Relaxed structures from a DFT study of Al on Si's site next to interstitial H in Si (Fd-3m)

They can include metastable forms, forms that only their symmetry keeps from distorting, and reference structures, such as a clean host or a free molecule. Many lattices were held, and may come from another functional. Learned potentials proposed many of the starting structures, and made any amorphous part.

A supercell with the defect (1 Al, 1 H and 63 Si atoms), relaxed in r2SCAN:
65
Lattice="10.8884 0 0 0 0 10.8885 0 -10.8885 0" pbc="T T T"
Si 0.686 -10.219 0.676
Si 6.136 -10.187 0.684
Si 3.392 -7.485 0.683
Si 8.852 -7.494 0.677
Si 6.137 -4.764 0.68
Si 3.498 -1.982 0.742
Si 8.848 -2.038 0.682
Si 0.596 -4.802 0.763
Si 10.217 -8.851 2.035
Si 4.761 -8.839 2.044
Si 7.494 -6.128 2.039
Si 7.486 -0.676 2.04
Si 2.031 -6.124 2.051
Si 4.793 -3.406 2.061
Si 10.164 -3.405 2.084
Si 2.061 -0.669 2.051
Si 3.4 -10.204 3.409
Si 8.849 -10.207 3.399
Si 0.685 -7.492 3.401
Si 6.125 -7.481 3.404
Si 3.401 -4.762 3.399
Si 8.817 -4.767 3.433
Si 0.678 -2.037 3.399
Si 6.139 -2.049 3.414
Si 2.037 -8.854 4.744
Si 7.489 -8.845 4.76
Si 4.762 -6.119 4.761
Si 10.211 -6.126 4.758
Si 2.042 -3.398 4.754
Si 7.47 -3.405 4.782
Si 4.768 -0.681 4.758
Si 10.208 -0.676 4.761
Si 0.674 -10.185 6.11
Si 6.13 -10.215 6.121
Si 3.412 -7.526 6.086
Si 8.843 -7.479 6.122
Si 0.683 -4.762 6.114
Si 6.106 -4.758 6.142
Si 3.38 -2.022 6.117
Si 8.838 -2.048 6.113
Si 2.035 -6.191 7.417
Si 4.771 -8.858 7.48
Si 10.203 -8.837 7.486
Si 7.486 -6.118 7.486
Si 4.761 -3.351 7.485
Si 10.192 -3.404 7.459
Si 7.492 -0.682 7.482
Si 2.029 -0.642 7.461
Si 3.563 -4.966 8.687
Si 3.402 -10.208 8.847
Si 8.84 -10.203 8.849
Si 6.164 -7.526 8.84
Si 8.85 -4.763 8.846
Si 0.62 -1.98 8.756
Si 0.679 -7.487 8.855
Si 6.132 -2.026 8.866
H 2.52 -4.569 9.725
Si 7.506 -8.855 10.215
Si 2.044 -8.848 10.206
Si 4.832 -6.191 10.217
Si 10.199 -6.126 10.216
Si 7.495 -3.401 10.207
Si 10.197 -0.667 10.19
Si 4.788 -0.645 10.215
Al 1.85 -3.173 10.402

A supercell with the defect (1 Al, 1 H and 63 Si atoms), relaxed in HSE06:
65
Lattice="10.8884 0 0 0 0 10.8885 0 -10.8885 0" pbc="T T T"
Si 0.686 -10.219 0.676
Si 6.137 -10.186 0.685
Si 3.392 -7.486 0.683
Si 8.852 -7.494 0.677
Si 6.136 -4.765 0.68
Si 3.5 -1.98 0.744
Si 8.849 -2.039 0.682
Si 0.595 -4.802 0.764
Si 10.218 -8.851 2.034
Si 4.762 -8.839 2.044
Si 7.494 -6.128 2.039
Si 7.486 -0.676 2.039
Si 2.031 -6.124 2.051
Si 4.794 -3.406 2.061
Si 10.163 -3.406 2.085
Si 2.061 -0.668 2.052
Si 3.4 -10.204 3.41
Si 8.849 -10.207 3.399
Si 0.684 -7.492 3.401
Si 6.125 -7.481 3.404
Si 3.401 -4.762 3.4
Si 8.816 -4.768 3.434
Si 0.678 -2.038 3.399
Si 6.138 -2.049 3.414
Si 2.037 -8.854 4.743
Si 7.489 -8.845 4.759
Si 4.763 -6.119 4.761
Si 10.211 -6.126 4.757
Si 2.042 -3.399 4.754
Si 7.469 -3.405 4.783
Si 4.768 -0.681 4.758
Si 10.209 -0.676 4.761
Si 0.673 -10.185 6.11
Si 6.13 -10.216 6.121
Si 3.412 -7.527 6.086
Si 8.843 -7.48 6.123
Si 0.682 -4.763 6.114
Si 6.105 -4.759 6.143
Si 3.38 -2.022 6.117
Si 8.838 -2.048 6.112
Si 2.035 -6.192 7.416
Si 4.772 -8.858 7.48
Si 10.203 -8.838 7.485
Si 7.487 -6.118 7.486
Si 4.762 -3.35 7.484
Si 10.191 -3.404 7.458
Si 7.492 -0.682 7.482
Si 2.03 -0.641 7.46
Si 3.565 -4.967 8.686
Si 3.402 -10.208 8.847
Si 8.84 -10.203 8.849
Si 6.164 -7.526 8.84
Si 8.85 -4.763 8.847
Si 0.618 -1.978 8.753
Si 0.678 -7.487 8.855
Si 6.132 -2.026 8.867
H 2.521 -4.571 9.724
Si 7.507 -8.855 10.214
Si 2.044 -8.848 10.205
Si 4.833 -6.192 10.217
Si 10.2 -6.126 10.216
Si 7.495 -3.401 10.207
Si 10.196 -0.666 10.189
Si 4.789 -0.643 10.215
Al 1.848 -3.167 10.404

A supercell with the defect (1 Al, 1 H and 63 Si atoms), relaxed in PBEsol:
65
Lattice="10.8884 0 0 0 0 10.8885 0 -10.8885 0" pbc="T T T"
Si 0.693 -10.224 0.671
Si 6.138 -10.176 0.689
Si 3.392 -7.482 0.683
Si 8.858 -7.495 0.674
Si 6.142 -4.766 0.68
Si 3.514 -1.989 0.737
Si 8.85 -2.034 0.679
Si 0.598 -4.79 0.76
Si 10.223 -8.855 2.03
Si 4.76 -8.832 2.049
Si 2.031 -6.118 2.046
Si 7.5 -6.131 2.037
Si 2.067 -0.678 2.041
Si 7.486 -0.673 2.037
Si 4.802 -3.41 2.065
Si 10.161 -3.4 2.087
Si 3.403 -10.21 3.405
Si 8.85 -10.205 3.396
Si 0.689 -7.493 3.394
Si 6.127 -7.475 3.407
Si 3.401 -4.76 3.399
Si 8.817 -4.77 3.435
Si 0.68 -2.034 3.397
Si 6.146 -2.049 3.415
Si 2.04 -8.856 4.738
Si 7.49 -8.843 4.759
Si 4.762 -6.112 4.764
Si 10.216 -6.13 4.753
Si 2.042 -3.396 4.753
Si 7.465 -3.409 4.788
Si 4.774 -0.682 4.757
Si 10.21 -0.672 4.76
Si 0.669 -10.175 6.108
Si 6.131 -10.213 6.121
Si 3.413 -7.525 6.083
Si 8.84 -7.473 6.12
Si 0.684 -4.763 6.11
Si 3.378 -2.016 6.115
Si 8.838 -2.046 6.107
Si 6.089 -4.749 6.158
Si 2.035 -6.189 7.415
Si 10.188 -3.408 7.45
Si 4.772 -8.855 7.48
Si 10.198 -8.83 7.486
Si 7.482 -6.112 7.485
Si 4.743 -3.338 7.505
Si 7.493 -0.682 7.479
Si 2.028 -0.632 7.454
Si 3.539 -4.954 8.713
Si 0.624 -1.986 8.739
Si 3.401 -10.204 8.845
Si 8.845 -10.207 8.847
Si 6.167 -7.525 8.84
Si 8.849 -4.761 8.845
Si 0.678 -7.482 8.855
Si 6.133 -2.017 8.871
H 2.441 -4.7 9.804
Si 7.512 -8.856 10.213
Si 2.044 -8.845 10.204
Si 4.835 -6.189 10.218
Si 10.201 -6.12 10.216
Si 7.496 -3.398 10.207
Si 10.207 -0.674 10.184
Si 4.791 -0.632 10.217
Al 1.879 -3.182 10.371

A supercell with the defect (1 Al, 1 H and 63 Si atoms), relaxed in RPBE:
65
Lattice="10.8884 0 0 0 0 10.8885 0 -10.8885 0" pbc="T T T"
Si 0.69 -10.223 0.672
Si 6.137 -10.182 0.687
Si 3.391 -7.484 0.683
Si 8.855 -7.494 0.676
Si 6.14 -4.766 0.68
Si 3.509 -1.986 0.738
Si 8.849 -2.036 0.68
Si 0.595 -4.796 0.763
Si 10.221 -8.853 2.032
Si 4.76 -8.836 2.047
Si 2.031 -6.121 2.049
Si 7.497 -6.13 2.039
Si 2.065 -0.675 2.044
Si 7.486 -0.675 2.038
Si 4.798 -3.41 2.062
Si 10.16 -3.403 2.087
Si 3.401 -10.207 3.406
Si 8.85 -10.206 3.397
Si 0.686 -7.492 3.397
Si 6.126 -7.478 3.405
Si 3.401 -4.761 3.399
Si 8.815 -4.768 3.436
Si 0.68 -2.036 3.396
Si 6.142 -2.049 3.414
Si 2.037 -8.855 4.741
Si 7.489 -8.844 4.759
Si 4.762 -6.115 4.762
Si 10.212 -6.128 4.756
Si 2.042 -3.397 4.753
Si 7.466 -3.407 4.788
Si 4.771 -0.682 4.757
Si 10.21 -0.674 4.76
Si 0.671 -10.18 6.109
Si 6.131 -10.215 6.12
Si 3.414 -7.526 6.084
Si 8.841 -7.476 6.122
Si 0.684 -4.763 6.112
Si 3.379 -2.019 6.115
Si 8.84 -2.046 6.11
Si 6.095 -4.753 6.152
Si 2.035 -6.191 7.415
Si 4.773 -8.857 7.479
Si 10.2 -8.834 7.486
Si 7.484 -6.115 7.486
Si 10.191 -3.407 7.455
Si 4.75 -3.343 7.497
Si 7.494 -0.682 7.48
Si 2.03 -0.636 7.457
Si 3.55 -4.96 8.701
Si 0.624 -1.982 8.746
Si 3.402 -10.205 8.845
Si 8.843 -10.205 8.848
Si 6.166 -7.526 8.839
Si 8.85 -4.762 8.846
Si 0.678 -7.484 8.854
Si 6.134 -2.022 8.868
H 2.479 -4.631 9.764
Si 7.509 -8.855 10.214
Si 2.044 -8.847 10.205
Si 4.834 -6.191 10.218
Si 10.2 -6.123 10.216
Si 7.495 -3.4 10.207
Si 10.202 -0.672 10.187
Si 4.791 -0.638 10.215
Al 1.859 -3.171 10.393
